Relaxed structures from a DFT study of CHCHCHC adsorbed on Rh(111) precovered with 6.0 O per nm²

They can include metastable forms and reference structures, such as a clean host or a free molecule. Learned potentials proposed many of the starting structures, and made any amorphous part.

A slab (C4H3O6Rh64), relaxed in rev-vdW-DF2 with the first 32 atoms held:
77
Lattice="10.7803 0 0 -5.3901 9.336 0 0 0 25" pbc="T T F"
Rh 0 1.556 6
Rh 2.695 1.556 6
Rh 5.39 1.556 6
Rh 8.085 1.556 6
Rh -1.347 3.89 6
Rh 1.347 3.89 6
Rh 4.043 3.89 6
Rh 6.738 3.89 6
Rh -2.695 6.224 6
Rh 0 6.224 6
Rh 2.695 6.224 6
Rh 5.39 6.224 6
Rh -4.043 8.558 6
Rh -1.348 8.558 6
Rh 1.348 8.558 6
Rh 4.043 8.558 6
Rh 1.347 0.778 8.2
Rh 4.043 0.778 8.2
Rh 6.738 0.778 8.2
Rh 9.433 0.778 8.2
Rh 0 3.112 8.2
Rh 2.695 3.112 8.2
Rh 5.39 3.112 8.2
Rh 8.085 3.112 8.2
Rh -1.347 5.446 8.2
Rh 1.347 5.446 8.2
Rh 4.043 5.446 8.2
Rh 6.738 5.446 8.2
Rh -2.695 7.78 8.2
Rh 0 7.78 8.2
Rh 2.695 7.78 8.2
Rh 5.39 7.78 8.2
Rh 2.698 0.005 10.339
Rh 1.345 2.345 10.346
Rh 6.736 2.328 10.35
Rh 5.385 4.668 10.338
Rh -1.35 7.007 10.339
Rh 2.692 9.33 10.343
Rh 4.048 2.337 10.4
Rh 9.42 2.321 10.418
Rh 0.006 4.66 10.358
Rh 2.697 4.669 10.364
Rh 8.07 4.663 10.404
Rh -4.031 7.002 10.413
Rh 1.335 6.999 10.366
Rh 4.043 7.003 10.381
Rh -5.383 9.332 10.373
Rh 0.006 9.323 10.41
Rh 5.318 1.497 12.603
Rh 0.014 1.612 12.562
Rh 2.692 1.599 12.59
Rh -1.323 3.868 12.581
Rh 3.989 3.872 12.593
Rh -0.024 6.172 12.642
Rh 2.733 6.211 12.556
Rh 5.383 6.261 12.579
Rh -1.362 8.581 12.596
Rh 4.062 8.55 12.563
Rh 8.137 1.596 12.691
Rh 1.372 3.897 12.688
Rh 6.718 3.888 12.675
Rh -2.696 6.214 12.68
Rh 1.32 8.546 12.705
Rh -4.085 8.566 12.701
O 6.614 2.267 13.835
O 5.263 4.764 13.822
C 1.322 6.912 13.807
O 1.331 0.897 13.863
O -1.354 5.327 13.901
O -2.641 7.833 13.873
O 2.816 9.307 13.866
C 1.554 3.983 14.635
C 2.111 6.402 14.859
H 1.407 3.025 15.152
C 1.977 5.067 15.362
H 2.702 7.126 15.433
H 2.283 4.907 16.404

A slab (C4H3O6Rh64), relaxed in rev-vdW-DF2 with the first 32 atoms held:
77
Lattice="10.7803 0 0 -5.3901 9.336 0 0 0 25" pbc="T T F"
Rh 0 1.556 6
Rh 2.695 1.556 6
Rh 5.39 1.556 6
Rh 8.085 1.556 6
Rh -1.347 3.89 6
Rh 1.347 3.89 6
Rh 4.043 3.89 6
Rh 6.738 3.89 6
Rh -2.695 6.224 6
Rh 0 6.224 6
Rh 2.695 6.224 6
Rh 5.39 6.224 6
Rh -4.043 8.558 6
Rh -1.348 8.558 6
Rh 1.348 8.558 6
Rh 4.043 8.558 6
Rh 1.347 0.778 8.2
Rh 4.043 0.778 8.2
Rh 6.738 0.778 8.2
Rh 9.433 0.778 8.2
Rh 0 3.112 8.2
Rh 2.695 3.112 8.2
Rh 5.39 3.112 8.2
Rh 8.085 3.112 8.2
Rh -1.347 5.446 8.2
Rh 1.347 5.446 8.2
Rh 4.043 5.446 8.2
Rh 6.738 5.446 8.2
Rh -2.695 7.78 8.2
Rh 0 7.78 8.2
Rh 2.695 7.78 8.2
Rh 5.39 7.78 8.2
Rh 4.038 2.343 10.33
Rh 6.732 7.002 10.336
Rh -0.003 9.333 10.325
Rh 1.361 2.328 10.391
Rh 6.723 2.332 10.356
Rh 9.437 2.321 10.353
Rh -2.693 4.672 10.36
Rh 0.001 4.659 10.412
Rh 2.695 4.676 10.354
Rh 5.389 4.68 10.412
Rh -1.342 6.999 10.404
Rh 1.346 7.001 10.353
Rh 4.03 6.995 10.414
Rh -2.703 9.333 10.414
Rh 2.683 9.334 10.39
Rh 5.384 9.325 10.36
Rh -2.721 6.223 12.543
Rh -0.001 1.558 12.586
Rh 5.377 1.554 12.581
Rh 8.022 1.566 12.564
Rh 6.705 3.833 12.586
Rh -1.392 3.857 12.601
Rh 4.08 3.878 12.573
Rh 1.33 8.584 12.577
Rh 3.916 8.588 12.619
Rh 2.691 1.545 12.659
Rh 1.3 3.841 12.682
Rh -0.052 6.173 12.669
Rh 2.749 6.206 12.711
Rh -4.038 8.512 12.677
Rh -1.351 8.553 12.656
Rh 5.383 6.165 12.758
C -0.004 0.03 13.795
O 0.052 7.786 13.849
O 4.099 0.806 13.862
O 2.76 3.142 13.856
O 8.054 3.089 13.877
O 1.307 5.415 13.882
O -3.925 6.891 13.929
C 4.085 6.388 14.282
C 3.795 7.69 14.844
C 4.417 8.964 14.767
H 3.98 5.543 14.979
H 9.341 0.424 15.36
H 2.909 7.683 15.498

A slab (C4H3O6Rh64), relaxed in rev-vdW-DF2 with the first 32 atoms held:
77
Lattice="10.7803 0 0 -5.3901 9.336 0 0 0 25" pbc="T T F"
Rh 0 1.556 6
Rh 2.695 1.556 6
Rh 5.39 1.556 6
Rh 8.085 1.556 6
Rh -1.347 3.89 6
Rh 1.347 3.89 6
Rh 4.043 3.89 6
Rh 6.738 3.89 6
Rh -2.695 6.224 6
Rh 0 6.224 6
Rh 2.695 6.224 6
Rh 5.39 6.224 6
Rh -4.043 8.558 6
Rh -1.348 8.558 6
Rh 1.348 8.558 6
Rh 4.043 8.558 6
Rh 1.347 0.778 8.2
Rh 4.043 0.778 8.2
Rh 6.738 0.778 8.2
Rh 9.433 0.778 8.2
Rh 0 3.112 8.2
Rh 2.695 3.112 8.2
Rh 5.39 3.112 8.2
Rh 8.085 3.112 8.2
Rh -1.347 5.446 8.2
Rh 1.347 5.446 8.2
Rh 4.043 5.446 8.2
Rh 6.738 5.446 8.2
Rh -2.695 7.78 8.2
Rh 0 7.78 8.2
Rh 2.695 7.78 8.2
Rh 5.39 7.78 8.2
Rh 1.338 2.338 10.341
Rh 6.736 2.339 10.348
Rh -0.016 4.678 10.342
Rh 5.395 4.673 10.33
Rh 2.694 9.333 10.329
Rh 2.694 0.004 10.357
Rh 5.391 0.002 10.387
Rh 4.037 2.334 10.415
Rh 9.417 2.322 10.415
Rh 2.702 4.669 10.351
Rh 8.068 4.668 10.397
Rh -4.027 7.004 10.409
Rh -1.345 7.009 10.355
Rh 1.341 6.988 10.39
Rh 4.054 6.997 10.374
Rh 5.393 9.321 10.374
Rh 5.378 1.513 12.596
Rh -0.02 1.569 12.567
Rh -1.335 3.86 12.569
Rh 1.305 3.874 12.564
Rh 2.676 6.239 12.582
Rh 5.385 6.25 12.557
Rh 4.046 8.518 12.571
Rh -1.306 8.601 12.616
Rh 1.312 8.554 12.551
Rh 8.141 1.58 12.699
Rh 4.058 3.939 12.675
Rh 6.731 3.906 12.689
Rh -2.638 6.229 12.656
Rh -4.072 8.553 12.679
Rh 2.724 1.6 12.756
Rh 0.111 6.229 12.802
C 2.69 3.247 13.85
O 2.697 9.209 13.817
O 1.237 0.818 13.892
O 6.66 2.27 13.859
O 5.396 4.835 13.898
O -1.319 5.32 13.883
O -2.612 7.832 13.86
C 1.669 6.144 14.321
C 1.86 3.675 14.926
H 1.612 7.099 14.868
C 1.465 4.997 15.149
H 1.475 2.897 15.595
H 0.851 5.165 16.044

A slab (C4H3O6Rh64), relaxed in rev-vdW-DF2 with the first 32 atoms held:
77
Lattice="10.7803 0 0 -5.3901 9.336 0 0 0 25" pbc="T T F"
Rh 0 1.556 6
Rh 2.695 1.556 6
Rh 5.39 1.556 6
Rh 8.085 1.556 6
Rh -1.347 3.89 6
Rh 1.347 3.89 6
Rh 4.043 3.89 6
Rh 6.738 3.89 6
Rh -2.695 6.224 6
Rh 0 6.224 6
Rh 2.695 6.224 6
Rh 5.39 6.224 6
Rh -4.043 8.558 6
Rh -1.348 8.558 6
Rh 1.348 8.558 6
Rh 4.043 8.558 6
Rh 1.347 0.778 8.2
Rh 4.043 0.778 8.2
Rh 6.738 0.778 8.2
Rh 9.433 0.778 8.2
Rh 0 3.112 8.2
Rh 2.695 3.112 8.2
Rh 5.39 3.112 8.2
Rh 8.085 3.112 8.2
Rh -1.347 5.446 8.2
Rh 1.347 5.446 8.2
Rh 4.043 5.446 8.2
Rh 6.738 5.446 8.2
Rh -2.695 7.78 8.2
Rh 0 7.78 8.2
Rh 2.695 7.78 8.2
Rh 5.39 7.78 8.2
Rh 1.337 2.337 10.34
Rh 6.731 2.332 10.329
Rh -0.017 4.677 10.337
Rh 2.7 4.672 10.344
Rh 2.687 9.334 10.326
Rh 2.696 0 10.355
Rh 5.388 0 10.399
Rh 4.033 2.336 10.426
Rh 9.416 2.32 10.411
Rh 5.399 4.669 10.353
Rh 8.074 4.668 10.379
Rh -4.027 7.003 10.403
Rh -1.344 7.008 10.362
Rh 1.349 6.98 10.434
Rh 4.047 7.008 10.365
Rh 5.39 9.319 10.373
Rh 5.377 1.533 12.606
Rh -0.031 1.563 12.563
Rh -1.338 3.85 12.559
Rh 1.282 3.858 12.564
Rh 6.728 3.866 12.561
Rh 5.393 6.237 12.554
Rh -1.319 8.592 12.615
Rh 1.31 8.557 12.571
Rh 4.007 8.579 12.557
Rh 2.716 1.581 12.749
Rh 8.115 1.584 12.734
Rh 4.046 3.92 12.679
Rh -2.721 6.188 12.672
Rh 2.68 6.243 12.727
Rh -4.094 8.534 12.669
Rh 0.08 6.215 12.775
C 2.647 3.214 13.841
O -2.625 7.813 13.849
O 1.224 0.794 13.882
O 6.629 2.387 13.87
O -1.367 5.316 13.872
O 4.176 5.538 13.905
O 2.668 9.229 13.859
C 1.471 6.108 14.352
C 1.848 3.642 14.946
H 1.398 7.049 14.92
C 1.376 4.935 15.172
H 1.524 2.856 15.638
H 0.769 5.058 16.079

A slab (C4H3O6Rh64), relaxed in rev-vdW-DF2 with the first 32 atoms held:
77
Lattice="10.7803 0 0 -5.3901 9.336 0 0 0 25" pbc="T T F"
Rh 0 1.556 6
Rh 2.695 1.556 6
Rh 5.39 1.556 6
Rh 8.085 1.556 6
Rh -1.347 3.89 6
Rh 1.347 3.89 6
Rh 4.043 3.89 6
Rh 6.738 3.89 6
Rh -2.695 6.224 6
Rh 0 6.224 6
Rh 2.695 6.224 6
Rh 5.39 6.224 6
Rh -4.043 8.558 6
Rh -1.348 8.558 6
Rh 1.348 8.558 6
Rh 4.043 8.558 6
Rh 1.347 0.778 8.2
Rh 4.043 0.778 8.2
Rh 6.738 0.778 8.2
Rh 9.433 0.778 8.2
Rh 0 3.112 8.2
Rh 2.695 3.112 8.2
Rh 5.39 3.112 8.2
Rh 8.085 3.112 8.2
Rh -1.347 5.446 8.2
Rh 1.347 5.446 8.2
Rh 4.043 5.446 8.2
Rh 6.738 5.446 8.2
Rh -2.695 7.78 8.2
Rh 0 7.78 8.2
Rh 2.695 7.78 8.2
Rh 5.39 7.78 8.2
Rh 2.699 0.007 10.343
Rh 6.735 2.324 10.333
Rh 0.004 4.658 10.349
Rh 2.689 4.658 10.348
Rh -1.351 7.012 10.343
Rh 2.689 9.331 10.344
Rh 1.344 2.349 10.355
Rh 4.044 2.333 10.405
Rh 9.42 2.319 10.413
Rh 5.391 4.664 10.355
Rh 8.081 4.666 10.382
Rh -4.039 7.006 10.415
Rh 1.343 6.995 10.392
Rh 4.041 7.013 10.363
Rh -5.386 9.33 10.376
Rh 0.008 9.324 10.425
Rh 5.309 1.52 12.615
Rh 0.008 1.6 12.554
Rh 2.692 1.618 12.609
Rh -1.327 3.861 12.563
Rh 3.999 3.89 12.578
Rh 6.72 3.865 12.554
Rh -0.046 6.178 12.598
Rh 2.697 6.183 12.6
Rh 5.367 6.215 12.602
Rh -1.376 8.582 12.598
Rh 4.027 8.586 12.57
Rh 8.109 1.587 12.708
Rh -2.776 6.184 12.697
Rh -4.107 8.552 12.693
Rh 1.33 3.892 12.818
Rh 1.317 8.513 12.752
O 6.586 2.381 13.837
O 1.323 0.88 13.858
O -1.391 5.332 13.873
O 4.098 5.404 13.876
C 1.296 6.855 13.866
O -2.655 7.821 13.866
O 2.777 9.32 13.899
C 1.327 3.989 14.721
H 1.323 2.998 15.201
C 1.357 6.444 15.218
C 1.343 5.101 15.585
H 1.416 7.215 15.995
H 1.363 4.884 16.659

A slab (O6Rh64), relaxed in rev-vdW-DF2 with the first 32 atoms held:
70
Lattice="10.7803 0 0 -5.3901 9.336 0 0 0 25" pbc="T T F"
Rh 0 1.556 6
Rh 2.695 1.556 6
Rh 5.39 1.556 6
Rh 8.085 1.556 6
Rh -1.347 3.89 6
Rh 1.347 3.89 6
Rh 4.043 3.89 6
Rh 6.738 3.89 6
Rh -2.695 6.224 6
Rh 0 6.224 6
Rh 2.695 6.224 6
Rh 5.39 6.224 6
Rh -4.043 8.558 6
Rh -1.348 8.558 6
Rh 1.348 8.558 6
Rh 4.043 8.558 6
Rh 1.347 0.778 8.2
Rh 4.043 0.778 8.2
Rh 6.738 0.778 8.2
Rh 9.433 0.778 8.2
Rh 0 3.112 8.2
Rh 2.695 3.112 8.2
Rh 5.39 3.112 8.2
Rh 8.085 3.112 8.2
Rh -1.347 5.446 8.2
Rh 1.347 5.446 8.2
Rh 4.043 5.446 8.2
Rh 6.738 5.446 8.2
Rh -2.695 7.78 8.2
Rh 0 7.78 8.2
Rh 2.695 7.78 8.2
Rh 5.39 7.78 8.2
Rh 2.695 -0.001 10.347
Rh 8.08 0.001 10.333
Rh 1.342 2.333 10.341
Rh 6.737 2.327 10.336
Rh -0.007 4.67 10.336
Rh 2.695 4.669 10.336
Rh -1.351 7.008 10.347
Rh 4.044 2.331 10.397
Rh 9.415 2.321 10.416
Rh 5.394 4.664 10.36
Rh 8.077 4.668 10.387
Rh -4.04 7.004 10.422
Rh 1.347 7.001 10.398
Rh 4.043 7.009 10.363
Rh 0.001 9.334 10.406
Rh 5.389 9.326 10.381
Rh 1.331 3.888 12.512
Rh 5.304 1.536 12.604
Rh -0.004 1.595 12.571
Rh 2.693 1.617 12.603
Rh -1.317 3.869 12.569
Rh 3.995 3.886 12.585
Rh 6.73 3.88 12.568
Rh 0.04 6.205 12.603
Rh 2.668 6.191 12.586
Rh 5.347 6.203 12.61
Rh 1.29 8.493 12.6
Rh -1.343 8.572 12.606
Rh 4.014 8.566 12.571
Rh 8.111 1.575 12.712
Rh -2.744 6.185 12.702
Rh -4.108 8.546 12.699
O 1.331 0.896 13.847
O 6.597 2.375 13.819
O -1.262 5.378 13.845
O 2.643 9.211 13.83
O 4 5.423 13.861
O -2.639 7.821 13.854
